Relaxed structures from a DFT study of an adatom of N on the S face on free-standing monolayer MoSSe (Janus 2H)

They can include metastable forms and reference structures, such as a clean host or a free molecule. Learned potentials proposed many of the starting structures, and made any amorphous part.

A slab (Mo36NS36Se36, charge +1), relaxed in HSE06:
109
Lattice="19.289 0 0 -9.6445 16.7047 0 0 0 19" pbc="T T F"
Se 6.44 1.85 7.722
Se 9.658 1.851 7.714
Se 4.833 4.637 7.715
Se 8.053 4.634 7.693
Se 11.273 4.631 7.714
Se 3.213 7.436 7.699
Se 6.438 7.422 7.676
Se 9.661 7.417 7.684
Se 12.875 7.411 7.714
Se -4.82 10.203 7.717
Se -1.618 10.2 7.724
Se 1.591 10.204 7.704
Se 4.812 10.209 7.674
Se 8.045 10.205 7.676
Se 11.264 10.204 7.696
Se -6.434 13.002 7.732
Se -3.231 13 7.727
Se -0.014 12.994 7.714
Se 3.202 12.997 7.703
Se 6.411 12.984 7.694
Se 9.655 12.994 7.715
Se -1.621 15.778 7.725
Se 1.605 15.781 7.724
Se 3.223 1.861 7.774
Se 12.889 1.858 7.755
Se 14.49 4.618 7.772
Se 1.61 4.67 7.774
Se -3.207 7.395 7.751
Se -0.013 7.405 7.756
Se -8.072 15.801 7.803
Se -4.861 15.796 7.769
Se 4.815 15.785 7.752
Se 8.013 15.772 7.8
Se 16.136 1.86 7.892
Se -1.588 4.566 7.877
Se 0.035 1.868 8.007
Mo 6.431 0.005 9.42
Mo 9.639 -0.001 9.403
Mo 4.862 2.792 9.421
Mo 8.053 2.787 9.392
Mo 11.253 2.783 9.409
Mo 3.253 5.612 9.409
Mo 6.451 5.577 9.375
Mo 9.653 5.569 9.378
Mo 12.858 5.568 9.416
Mo 8.045 8.349 9.359
Mo 11.255 8.347 9.379
Mo -1.611 8.358 9.427
Mo 1.612 8.362 9.402
Mo 4.834 8.363 9.364
Mo 14.464 8.353 9.408
Mo -3.221 11.138 9.405
Mo -0.006 11.137 9.396
Mo 3.211 11.131 9.375
Mo 6.421 11.117 9.361
Mo 9.646 11.12 9.376
Mo 12.858 11.13 9.397
Mo -4.831 13.918 9.424
Mo -1.615 13.921 9.405
Mo 1.597 13.916 9.396
Mo 4.806 13.903 9.4
Mo 8.009 13.857 9.406
Mo 11.25 13.902 9.432
Mo 3.2 16.696 9.429
Mo 3.201 0.02 9.483
Mo 14.451 2.786 9.488
Mo 1.739 2.891 9.525
Mo 0.009 5.598 9.488
Mo 16.059 5.577 9.478
Mo 6.383 16.662 9.496
Mo 9.583 16.612 9.56
Mo -1.611 2.792 9.684
S 6.47 1.866 10.93
S 9.643 1.857 10.918
S 11.237 4.646 10.916
S 4.873 4.672 10.914
S 8.051 4.652 10.897
S 6.445 7.437 10.88
S 9.642 7.427 10.887
S 12.845 7.434 10.916
S 3.253 7.473 10.909
S -4.83 10.21 10.919
S -1.61 10.225 10.926
S 1.613 10.22 10.907
S 4.825 10.204 10.885
S 8.032 10.192 10.879
S 11.244 10.194 10.9
S 6.401 12.929 10.907
S 9.634 12.941 10.919
S -6.429 12.966 10.935
S -3.216 12.989 10.928
S -0.005 12.989 10.915
S 3.2 12.971 10.907
S -1.606 15.773 10.926
S 1.584 15.762 10.926
N -0.562 1.194 11.015
S 12.817 1.845 10.957
S 3.317 1.878 10.994
S 14.426 4.663 10.98
S 1.704 4.791 10.998
S -3.231 7.462 10.954
S 0.011 7.478 10.958
S 7.927 15.599 10.988
S -8.031 15.723 10.993
S 4.763 15.725 10.964
S -4.808 15.77 10.953
S 15.971 1.827 11.055
S -1.655 4.754 11.056
S 0.257 2.501 11.326

A slab (Mo36NS36Se36, net moment 1 μB), relaxed in HSE06:
109
Lattice="19.289 0 0 -9.6445 16.7047 0 0 0 19" pbc="T T F"
Se 0.002 1.872 7.145
Se 6.416 12.983 7.144
Se 9.658 12.983 7.147
Se -8.024 15.77 7.149
Se 3.214 1.857 7.158
Se 6.43 1.856 7.158
Se 9.645 1.856 7.159
Se 12.861 1.855 7.163
Se 16.071 1.862 7.157
Se -1.608 4.642 7.162
Se 1.609 4.644 7.159
Se 4.822 4.641 7.158
Se 8.037 4.64 7.158
Se 11.252 4.64 7.159
Se 14.466 4.642 7.16
Se -3.214 7.425 7.161
Se 0 7.425 7.16
Se 3.214 7.425 7.159
Se 6.429 7.424 7.157
Se 9.645 7.424 7.158
Se 12.861 7.424 7.16
Se -4.821 10.208 7.161
Se -1.607 10.208 7.162
Se 1.606 10.208 7.16
Se 4.819 10.205 7.159
Se 8.036 10.208 7.157
Se 11.256 10.205 7.157
Se -6.428 12.992 7.161
Se -3.214 12.992 7.161
Se 0 12.992 7.161
Se 3.213 12.993 7.162
Se -4.817 15.775 7.157
Se -1.606 15.776 7.16
Se 1.605 15.776 7.16
Se 4.816 15.776 7.158
Se 8.032 15.78 7.186
Mo 0.025 0.029 8.827
Mo 6.431 0 8.841
Mo 9.644 0 8.843
Mo 16.05 0.016 8.85
Mo -1.604 2.782 8.841
Mo 1.604 2.787 8.84
Mo 4.823 2.785 8.84
Mo 8.037 2.784 8.84
Mo 11.252 2.784 8.842
Mo 14.469 2.789 8.844
Mo -3.216 5.569 8.844
Mo 0.001 5.57 8.842
Mo 3.216 5.569 8.841
Mo 6.43 5.568 8.84
Mo 9.644 5.568 8.84
Mo 12.859 5.568 8.842
Mo -4.822 8.352 8.843
Mo -1.607 8.352 8.844
Mo 1.607 8.352 8.843
Mo 4.822 8.351 8.841
Mo 8.037 8.352 8.839
Mo 11.252 8.351 8.841
Mo -6.429 11.135 8.842
Mo -3.215 11.136 8.844
Mo 0 11.136 8.844
Mo 3.214 11.135 8.842
Mo 6.425 11.137 8.839
Mo 9.649 11.134 8.836
Mo -8.038 13.921 8.841
Mo -4.82 13.921 8.842
Mo -1.607 13.92 8.843
Mo 1.606 13.921 8.844
Mo 4.826 13.919 8.841
Mo 8.026 13.883 8.824
Mo -6.426 16.702 8.837
Mo 3.212 16.701 8.844
S 8.058 15.762 10.333
S 0.002 1.859 10.362
S 3.215 1.856 10.353
S 6.429 1.857 10.356
S 9.644 1.857 10.358
S 12.858 1.857 10.358
S 16.073 1.868 10.363
S -1.606 4.639 10.357
S 1.609 4.642 10.357
S 4.823 4.64 10.356
S 8.037 4.64 10.356
S 11.251 4.64 10.358
S 14.465 4.644 10.36
S -3.215 7.425 10.36
S 0.001 7.424 10.359
S 3.215 7.424 10.358
S 6.43 7.424 10.356
S 9.644 7.424 10.356
S 12.859 7.424 10.358
S -4.822 10.208 10.359
S -1.607 10.208 10.359
S 1.608 10.208 10.359
S 4.822 10.207 10.357
S 8.038 10.208 10.353
S 11.252 10.206 10.356
S -6.431 12.993 10.356
S -3.215 12.993 10.36
S 0 12.992 10.36
S 3.216 12.992 10.357
S 6.429 12.989 10.361
S 9.643 12.985 10.354
S -8.03 15.782 10.354
S -4.82 15.777 10.357
S -1.608 15.777 10.358
S 1.603 15.776 10.36
S 4.811 15.772 10.362
N 7.936 15.836 11.856

A slab (Mo36NS36Se36, charge -1), relaxed in r2SCAN+rVV10:
109
Lattice="19.4219 0 0 -9.7109 16.8198 0 0 0 19" pbc="T T F"
Se -0.001 1.892 7.13
Se 16.187 1.892 7.131
Se 6.454 13.072 7.13
Se 9.732 13.072 7.13
Se -8.073 15.872 7.129
Se 4.837 15.872 7.131
Se 8.092 15.886 7.147
Se 3.233 1.866 7.154
Se 6.473 1.866 7.16
Se 9.713 1.866 7.16
Se 12.953 1.866 7.155
Se -1.618 4.677 7.16
Se 1.617 4.678 7.158
Se 4.853 4.672 7.16
Se 8.093 4.672 7.16
Se 11.333 4.672 7.161
Se 14.569 4.678 7.159
Se -3.235 7.478 7.165
Se -0.001 7.478 7.165
Se 3.235 7.477 7.164
Se 6.473 7.478 7.16
Se 9.713 7.478 7.16
Se 12.952 7.477 7.164
Se -4.852 10.278 7.165
Se -1.618 10.278 7.167
Se 1.616 10.278 7.165
Se 4.851 10.277 7.159
Se 8.093 10.285 7.155
Se 11.336 10.277 7.159
Se -6.469 13.079 7.16
Se -3.234 13.079 7.165
Se -0.001 13.079 7.165
Se 3.233 13.08 7.16
Se -4.851 15.881 7.158
Se -1.618 15.882 7.163
Se 1.615 15.881 7.158
Mo 0.023 0.012 8.802
Mo 16.163 0.013 8.803
Mo -1.618 2.801 8.84
Mo 1.61 2.804 8.839
Mo 4.853 2.801 8.846
Mo 8.093 2.802 8.849
Mo 11.333 2.801 8.847
Mo 14.576 2.804 8.84
Mo 6.474 5.607 8.849
Mo 9.713 5.607 8.849
Mo 8.093 8.414 8.847
Mo 6.469 11.22 8.84
Mo 9.717 11.22 8.84
Mo -8.094 14.018 8.839
Mo 4.858 14.017 8.839
Mo 8.092 13.991 8.803
Mo -6.477 16.811 8.839
Mo 3.241 16.811 8.84
Mo -3.236 5.609 8.853
Mo 0 5.609 8.852
Mo 3.236 5.607 8.851
Mo 12.95 5.607 8.852
Mo -4.853 8.411 8.856
Mo -1.618 8.41 8.857
Mo 1.617 8.411 8.855
Mo 4.855 8.411 8.851
Mo 11.331 8.412 8.852
Mo -6.471 11.212 8.852
Mo -3.235 11.213 8.857
Mo 0 11.212 8.857
Mo 3.235 11.212 8.852
Mo -4.852 14.015 8.851
Mo -1.618 14.014 8.855
Mo 1.617 14.015 8.852
Mo -3.237 16.818 8.85
Mo 0.001 16.818 8.851
S -0.005 1.851 10.359
S 3.228 1.863 10.361
S 6.471 1.868 10.371
S 9.714 1.868 10.371
S 12.958 1.863 10.362
S 16.191 1.851 10.36
S -1.618 4.664 10.37
S 1.616 4.667 10.371
S 4.854 4.669 10.371
S 8.093 4.672 10.371
S 11.332 4.669 10.371
S 14.57 4.667 10.372
S -3.236 7.474 10.379
S 0 7.474 10.379
S 3.238 7.475 10.375
S 6.476 7.478 10.371
S 9.71 7.478 10.371
S 12.948 7.475 10.376
S -4.855 10.28 10.379
S -1.618 10.279 10.38
S 1.62 10.279 10.379
S 4.859 10.284 10.371
S 8.093 10.29 10.362
S 11.327 10.284 10.372
S -6.48 13.086 10.369
S -3.237 13.082 10.379
S 0.001 13.082 10.379
S 3.244 13.086 10.369
S 6.487 13.095 10.36
S 9.699 13.096 10.359
S -8.11 15.89 10.359
S -4.861 15.885 10.371
S -1.618 15.885 10.375
S 1.624 15.885 10.372
S 4.874 15.889 10.359
S 8.093 15.885 10.385
N 8.094 15.886 11.871

A slab (Mo36NS36Se36, charge -1, net moment 2 μB), relaxed in r2SCAN+rVV10:
109
Lattice="19.4219 0 0 -9.7109 16.8198 0 0 0 19" pbc="T T F"
Se 16.183 1.887 7.136
Se 9.711 7.474 7.15
Se 4.851 10.275 7.15
Se 6.461 13.073 7.141
Se 9.726 13.07 7.136
Se 4.842 15.878 7.141
Se 0.002 1.874 7.154
Se 3.235 1.867 7.157
Se 6.473 1.868 7.153
Se 9.71 1.868 7.15
Se 12.948 1.869 7.151
Se -1.618 4.674 7.156
Se 1.619 4.673 7.155
Se 4.854 4.671 7.153
Se 8.092 4.671 7.151
Se 11.329 4.672 7.15
Se 14.565 4.676 7.152
Se -3.236 7.476 7.153
Se 0 7.476 7.154
Se 3.235 7.475 7.153
Se 6.473 7.474 7.15
Se 12.948 7.475 7.152
Se -4.854 10.278 7.153
Se -1.618 10.278 7.154
Se 1.617 10.278 7.153
Se 8.093 10.278 7.15
Se 11.333 10.275 7.152
Se -6.472 13.081 7.156
Se -3.236 13.081 7.154
Se -0.001 13.081 7.153
Se 3.236 13.081 7.154
Se -8.087 15.884 7.154
Se -4.854 15.884 7.155
Se -1.62 15.884 7.153
Se 1.613 15.883 7.15
Se 8.097 15.888 7.187
Mo 6.476 -0.001 8.842
Mo 9.709 0 8.841
Mo 16.153 0.034 8.824
Mo 1.619 2.808 8.845
Mo 4.855 2.803 8.844
Mo 8.093 2.803 8.839
Mo 11.328 2.803 8.838
Mo 14.569 2.805 8.84
Mo 17.795 2.802 8.842
Mo -3.238 5.609 8.841
Mo 0.001 5.609 8.845
Mo 3.237 5.608 8.842
Mo 6.474 5.606 8.839
Mo 9.71 5.606 8.84
Mo 12.946 5.607 8.84
Mo -4.855 8.409 8.843
Mo -1.618 8.41 8.842
Mo 1.618 8.411 8.842
Mo 4.855 8.408 8.841
Mo 8.092 8.408 8.838
Mo 11.329 8.407 8.839
Mo -6.472 11.21 8.841
Mo -3.237 11.212 8.842
Mo 0 11.213 8.844
Mo 3.236 11.211 8.841
Mo 6.468 11.21 8.835
Mo 9.715 11.214 8.839
Mo -4.852 14.015 8.845
Mo -1.618 14.015 8.842
Mo 1.617 14.016 8.841
Mo 4.856 14.016 8.842
Mo 8.107 13.972 8.824
Mo 11.324 14.009 8.841
Mo -6.469 16.817 8.845
Mo 3.232 16.816 8.836
Mo 0.026 0.014 8.856
S 8.061 15.867 10.339
S -0.001 1.883 10.367
S 3.237 1.869 10.365
S 6.476 1.868 10.362
S 9.711 1.87 10.36
S 12.945 1.867 10.356
S 16.182 1.872 10.368
S -1.622 4.672 10.362
S 1.621 4.677 10.365
S 4.857 4.674 10.362
S 8.092 4.671 10.36
S 11.329 4.67 10.36
S 14.564 4.675 10.36
S -3.237 7.475 10.363
S 0 7.479 10.364
S 3.236 7.476 10.362
S 6.476 7.474 10.36
S 9.71 7.475 10.36
S 12.946 7.474 10.361
S -4.855 10.279 10.363
S -1.619 10.278 10.363
S 1.619 10.278 10.363
S 4.854 10.277 10.361
S 8.09 10.277 10.356
S 11.331 10.275 10.36
S -6.476 13.079 10.361
S -3.234 13.08 10.364
S 0 13.082 10.363
S 3.237 13.081 10.36
S 6.476 13.073 10.358
S 9.712 13.077 10.368
S -8.08 15.877 10.366
S -4.85 15.885 10.365
S -1.618 15.884 10.362
S 1.617 15.884 10.361
S 4.849 15.891 10.358
N 8.188 15.941 11.864

A slab (Mo36NS36Se36, charge -1), relaxed in HSE06:
109
Lattice="19.289 0 0 -9.6445 16.7047 0 0 0 19" pbc="T T F"
Se -0.001 1.881 7.144
Se 16.076 1.881 7.144
Se 6.408 12.981 7.144
Se 9.666 12.981 7.144
Se -8.016 15.763 7.144
Se 4.802 15.763 7.144
Se 3.212 1.854 7.171
Se 6.429 1.854 7.178
Se 9.645 1.854 7.178
Se 12.862 1.854 7.171
Se -1.607 4.647 7.176
Se 1.607 4.647 7.175
Se 4.821 4.641 7.178
Se 8.037 4.64 7.18
Se 11.254 4.641 7.178
Se 14.468 4.647 7.175
Se -3.213 7.428 7.183
Se -0.001 7.428 7.183
Se 3.212 7.426 7.182
Se 6.428 7.426 7.179
Se 9.646 7.426 7.179
Se 12.862 7.426 7.182
Se -4.818 10.208 7.183
Se -1.607 10.208 7.186
Se 1.604 10.208 7.183
Se 4.816 10.206 7.175
Se 8.037 10.212 7.171
Se 11.258 10.206 7.175
Se -6.424 12.989 7.176
Se -3.212 12.99 7.183
Se -0.002 12.99 7.183
Se 3.209 12.989 7.176
Se -4.817 15.772 7.175
Se -1.607 15.773 7.182
Se 1.602 15.772 7.175
Se 8.037 15.777 7.155
Mo 0.021 0.012 8.807
Mo 16.054 0.012 8.807
Mo -1.607 2.783 8.845
Mo 1.6 2.785 8.846
Mo 14.475 2.785 8.846
Mo 6.425 11.143 8.847
Mo 9.65 11.143 8.847
Mo -8.038 13.921 8.844
Mo 4.824 13.921 8.845
Mo 8.037 13.897 8.807
Mo -6.433 16.697 8.846
Mo 3.218 16.697 8.846
Mo 6.429 -0.002 8.86
Mo 9.645 -0.002 8.861
Mo 4.82 2.783 8.856
Mo 8.037 2.783 8.86
Mo 11.255 2.783 8.856
Mo -3.215 5.571 8.86
Mo 0 5.571 8.86
Mo 3.213 5.568 8.861
Mo 6.429 5.569 8.86
Mo 9.645 5.569 8.86
Mo 12.861 5.568 8.861
Mo -4.82 8.353 8.865
Mo -1.607 8.353 8.867
Mo 1.606 8.353 8.865
Mo 4.821 8.354 8.861
Mo 8.037 8.355 8.856
Mo 11.253 8.354 8.861
Mo -6.427 11.135 8.86
Mo -3.214 11.136 8.867
Mo -0.001 11.136 8.867
Mo 3.212 11.135 8.86
Mo -4.82 13.919 8.86
Mo -1.607 13.919 8.865
Mo 1.605 13.919 8.86
S -0.005 1.838 10.356
S 3.205 1.85 10.362
S 12.87 1.85 10.363
S 16.08 1.838 10.357
S 6.426 1.856 10.374
S 9.648 1.856 10.374
S -1.607 4.631 10.369
S 1.604 4.634 10.372
S 4.82 4.637 10.374
S 8.037 4.64 10.375
S 11.254 4.637 10.374
S 14.47 4.634 10.372
S -3.214 7.423 10.381
S 0 7.423 10.381
S 3.215 7.424 10.378
S 6.431 7.428 10.374
S 9.643 7.428 10.374
S 12.859 7.424 10.378
S -4.823 10.21 10.381
S -1.607 10.208 10.383
S 1.609 10.209 10.381
S 4.826 10.215 10.372
S 8.037 10.22 10.363
S 11.249 10.215 10.372
S -6.437 12.997 10.369
S -3.216 12.993 10.381
S 0.002 12.993 10.381
S 3.223 12.997 10.369
S 6.443 13.007 10.357
S 9.632 13.007 10.356
S -8.055 15.781 10.356
S -4.829 15.777 10.372
S -1.607 15.777 10.378
S 1.614 15.776 10.372
S 4.841 15.781 10.357
S 8.037 15.777 10.382
N 8.037 15.777 11.856

A slab (Mo36NS36Se36, charge -2, net moment 1 μB), relaxed in r2SCAN+rVV10:
109
Lattice="19.4219 0 0 -9.7109 16.8198 0 0 0 19" pbc="T T F"
Se 3.239 1.87 7.638
Se 6.488 1.871 7.603
Se 9.734 1.874 7.612
Se 1.614 4.682 7.634
Se 4.866 4.68 7.604
Se 8.115 4.682 7.611
Se 11.353 4.677 7.64
Se -0.017 7.461 7.635
Se 3.232 7.479 7.601
Se 6.491 7.489 7.613
Se 9.729 7.49 7.64
Se -1.636 10.265 7.633
Se 1.603 10.27 7.608
Se 4.85 10.276 7.61
Se -3.256 13.072 7.637
Se -0.014 13.07 7.607
Se 3.23 13.076 7.626
Se -4.847 15.875 7.636
Se -1.614 15.878 7.605
Se 1.619 15.879 7.612
Se 16.209 1.833 7.745
Se 12.981 1.871 7.66
Se -1.622 4.628 7.703
Se 14.585 4.658 7.68
Se -3.242 7.457 7.66
Se 12.954 7.476 7.662
Se -4.872 10.279 7.663
Se 8.111 10.303 7.663
Se 11.328 10.297 7.681
Se -6.509 13.098 7.703
Se 6.457 13.078 7.657
Se 9.697 13.118 7.747
Se 4.851 15.872 7.665
Se 0.004 1.852 7.752
Se -8.105 15.898 7.759
Se 8.147 15.906 7.978
Mo 6.499 0.003 9.298
Mo 4.883 2.816 9.298
Mo 8.105 2.804 9.294
Mo 11.336 2.802 9.322
Mo 0.008 5.616 9.345
Mo 3.252 5.628 9.298
Mo 6.485 5.613 9.292
Mo 9.722 5.611 9.317
Mo -1.622 8.405 9.333
Mo 1.616 8.407 9.301
Mo 4.847 8.403 9.294
Mo 8.098 8.411 9.323
Mo 11.333 8.41 9.348
Mo -3.236 11.208 9.331
Mo -0.008 11.209 9.305
Mo 3.216 11.195 9.301
Mo 6.436 11.193 9.327
Mo -4.841 14.014 9.346
Mo -1.617 14.01 9.304
Mo 1.593 14.003 9.3
Mo 4.821 13.989 9.348
Mo -0.002 16.816 9.296
Mo 3.204 16.804 9.33
Mo 3.307 0.008 9.355
Mo -1.6 2.808 9.448
Mo 14.57 2.805 9.383
Mo 1.657 2.859 9.351
Mo -3.233 5.611 9.37
Mo 12.954 5.605 9.35
Mo -4.848 8.408 9.35
Mo -6.466 11.213 9.372
Mo 9.719 11.214 9.384
Mo -8.07 14.024 9.448
Mo 7.991 13.901 9.456
Mo 6.346 16.788 9.454
Mo 0.146 0.092 9.594
S 3.297 1.906 10.85
S 6.497 1.876 10.815
S 9.708 1.863 10.822
S 4.876 4.686 10.814
S 8.095 4.671 10.818
S 11.322 4.666 10.849
S 0.013 7.492 10.848
S 3.24 7.484 10.821
S 6.467 7.471 10.82
S 9.706 7.469 10.849
S 4.819 10.247 10.83
S -1.611 10.28 10.843
S 1.605 10.268 10.824
S -3.214 13.079 10.849
S -0.011 13.072 10.826
S 3.184 13.051 10.835
S -1.607 15.884 10.82
S 1.579 15.866 10.83
S 12.924 1.857 10.862
S 16.17 1.865 10.94
S -1.605 4.715 10.908
S 1.661 4.726 10.855
S 14.562 4.681 10.89
S -3.229 7.487 10.874
S 12.95 7.475 10.869
S -4.836 10.274 10.873
S 8.067 10.263 10.858
S 11.338 10.264 10.89
S 6.359 12.978 10.917
S -6.426 13.07 10.91
S 9.705 13.068 10.94
S 4.721 15.838 10.912
S -4.784 15.893 10.855
S 0.108 2.029 10.96
S -7.903 15.899 10.956
S 7.644 15.616 11.217
N 8.999 16.396 11.399

A slab (Mo36NS36Se36, charge -2, net moment 1 μB), relaxed in r2SCAN+rVV10:
109
Lattice="19.4219 0 0 -9.7109 16.8198 0 0 0 19" pbc="T T F"
Se 8.086 4.651 7.64
Se 11.335 4.65 7.64
Se -3.234 7.48 7.612
Se -0.001 7.486 7.627
Se 3.234 7.483 7.61
Se 6.468 7.455 7.613
Se 9.711 7.453 7.612
Se 12.953 7.454 7.612
Se -4.849 10.28 7.605
Se -1.618 10.298 7.607
Se 1.616 10.299 7.608
Se 4.847 10.282 7.601
Se 8.089 10.267 7.604
Se 11.333 10.267 7.604
Se -6.463 13.081 7.637
Se -3.24 13.105 7.637
Se 0.001 13.106 7.633
Se 3.239 13.105 7.635
Se 6.46 13.083 7.634
Se 9.709 13.081 7.639
Se 3.196 1.864 7.748
Se 6.455 1.862 7.681
Se 9.711 1.864 7.663
Se 12.967 1.862 7.68
Se 16.226 1.868 7.745
Se 4.841 4.645 7.663
Se 14.579 4.644 7.66
Se -1.611 4.684 7.665
Se 1.611 4.691 7.657
Se -4.888 15.909 7.704
Se -1.629 15.901 7.663
Se 1.63 15.901 7.66
Se 4.889 15.911 7.703
Se -8.112 15.891 7.759
Se 8.107 15.892 7.752
Se 0.007 1.813 7.979
Mo 8.092 2.801 9.349
Mo -3.242 5.645 9.33
Mo 6.474 5.603 9.324
Mo 9.71 5.596 9.317
Mo 12.95 5.603 9.322
Mo 0.004 5.652 9.349
Mo 3.233 5.651 9.328
Mo -4.856 8.415 9.296
Mo -1.622 8.44 9.3
Mo 1.622 8.439 9.301
Mo 4.855 8.422 9.294
Mo 8.09 8.398 9.292
Mo 11.333 8.4 9.294
Mo -3.233 11.216 9.304
Mo -0.002 11.224 9.305
Mo 3.236 11.218 9.301
Mo 6.461 11.191 9.299
Mo 9.711 11.184 9.298
Mo 12.956 11.191 9.299
Mo -4.848 14.006 9.347
Mo -1.616 14.02 9.332
Mo 1.618 14.023 9.333
Mo 4.849 14.006 9.345
Mo 4.857 2.797 9.385
Mo 11.332 2.8 9.351
Mo 14.565 2.801 9.384
Mo 8.061 13.957 9.351
Mo 11.355 13.953 9.355
Mo -6.472 16.797 9.448
Mo -3.235 16.814 9.373
Mo 0.003 16.816 9.351
Mo 3.233 16.816 9.37
Mo 6.477 16.802 9.448
Mo -1.657 2.932 9.454
Mo 1.666 2.952 9.457
Mo 9.702 16.648 9.594
S 8.093 4.681 10.85
S 11.329 4.683 10.85
S -3.243 7.521 10.83
S -0.002 7.539 10.835
S 3.244 7.524 10.83
S 6.472 7.485 10.82
S 9.71 7.476 10.818
S 12.949 7.482 10.822
S -4.851 10.271 10.82
S -1.618 10.294 10.827
S 1.618 10.297 10.825
S 4.848 10.274 10.821
S 8.088 10.255 10.814
S 11.333 10.256 10.815
S 9.707 13.012 10.85
S -3.225 13.065 10.849
S 0 13.076 10.844
S 3.227 13.064 10.848
S 3.243 1.882 10.94
S 6.488 1.87 10.89
S 9.71 1.869 10.869
S 12.935 1.869 10.891
S 16.178 1.885 10.94
S 4.855 4.703 10.859
S 14.562 4.701 10.862
S -1.647 4.814 10.913
S 1.648 4.826 10.918
S -6.447 13.018 10.856
S 6.446 13.02 10.855
S -4.823 15.851 10.91
S -1.607 15.872 10.873
S 1.611 15.874 10.875
S 4.823 15.853 10.908
S -8.012 15.715 10.956
S 8.005 15.714 10.96
S 0.006 2.394 11.218
N 0.008 0.83 11.399

A slab (Mo36NS36Se36, charge -2, net moment 3 μB), relaxed in r2SCAN+rVV10:
109
Lattice="19.4219 0 0 -9.7109 16.8198 0 0 0 19" pbc="T T F"
Se 3.256 1.887 7.74
Se 6.5 1.886 7.686
Se 9.742 1.884 7.694
Se 1.621 4.68 7.738
Se 4.875 4.696 7.7
Se 8.122 4.701 7.704
Se 11.357 4.687 7.735
Se -0.019 7.454 7.725
Se 3.233 7.478 7.699
Se 6.498 7.507 7.716
Se 9.727 7.513 7.748
Se -1.643 10.255 7.71
Se 1.596 10.258 7.692
Se 4.845 10.275 7.715
Se -3.251 13.063 7.707
Se -0.02 13.057 7.679
Se 3.213 13.06 7.718
Se 4.819 15.846 7.746
Se -4.819 15.876 7.707
Se -1.606 15.875 7.67
Se 1.606 15.871 7.686
Se 12.987 1.866 7.756
Se -1.616 4.626 7.799
Se 14.586 4.652 7.777
Se -3.248 7.452 7.753
Se 12.946 7.487 7.76
Se -4.881 10.277 7.753
Se 8.11 10.334 7.789
Se 11.304 10.33 7.797
Se -6.497 13.092 7.79
Se 6.439 13.081 7.783
Se 16.229 1.822 7.862
Se 0.025 1.853 7.858
Se 9.67 13.187 7.921
Se -8.052 15.897 7.852
Se 8.144 15.932 8.173
Mo 3.364 0.013 9.444
Mo 6.524 0.002 9.371
Mo 4.901 2.831 9.39
Mo 8.117 2.816 9.378
Mo 11.339 2.806 9.412
Mo 0.009 5.622 9.444
Mo 3.256 5.631 9.399
Mo 6.493 5.626 9.391
Mo 9.726 5.622 9.415
Mo 12.955 5.613 9.446
Mo -4.851 8.412 9.444
Mo -1.623 8.406 9.419
Mo 1.608 8.406 9.394
Mo 4.842 8.405 9.397
Mo 8.095 8.429 9.436
Mo -3.235 11.205 9.413
Mo -0.018 11.198 9.384
Mo 3.193 11.183 9.396
Mo -4.815 14.011 9.425
Mo -1.616 14.005 9.373
Mo 1.571 13.995 9.381
Mo -0.008 16.812 9.37
Mo 3.176 16.776 9.42
Mo -1.563 2.827 9.55
Mo 14.576 2.807 9.484
Mo 1.672 2.869 9.469
Mo -3.23 5.609 9.467
Mo 11.333 8.429 9.456
Mo -6.46 11.22 9.473
Mo 6.408 11.189 9.455
Mo 9.71 11.239 9.519
Mo 4.771 13.973 9.46
Mo 7.885 13.889 9.634
Mo -7.992 14.058 9.56
Mo 6.233 16.769 9.577
Mo 0.28 0.122 9.694
S 12.92 1.846 10.947
S 3.33 1.913 10.943
S 6.517 1.877 10.896
S 9.71 1.861 10.904
S 4.886 4.695 10.912
S 8.102 4.676 10.913
S 11.327 4.669 10.943
S 0.005 7.497 10.944
S 3.232 7.484 10.92
S 6.466 7.478 10.927
S 4.786 10.234 10.94
S -1.616 10.278 10.93
S 1.584 10.263 10.918
S 3.135 13.032 10.935
S -3.199 13.076 10.929
S -0.028 13.063 10.906
S -4.734 15.889 10.937
S -1.599 15.876 10.896
S 1.547 15.856 10.915
S 16.185 1.87 11.033
S -1.599 4.726 11.01
S 1.666 4.742 10.962
S 14.563 4.683 10.988
S -3.228 7.49 10.966
S 9.708 7.478 10.955
S 12.953 7.481 10.969
S -4.828 10.276 10.966
S 8.059 10.274 10.983
S 11.343 10.283 11.004
S -6.379 13.069 11.016
S 4.635 15.808 11.042
S 0.118 2.039 11.095
S 6.271 12.943 11.075
S 9.719 13.122 11.054
S -7.782 15.911 11.08
S 7.523 15.681 11.33
N 9.044 16.128 11.256
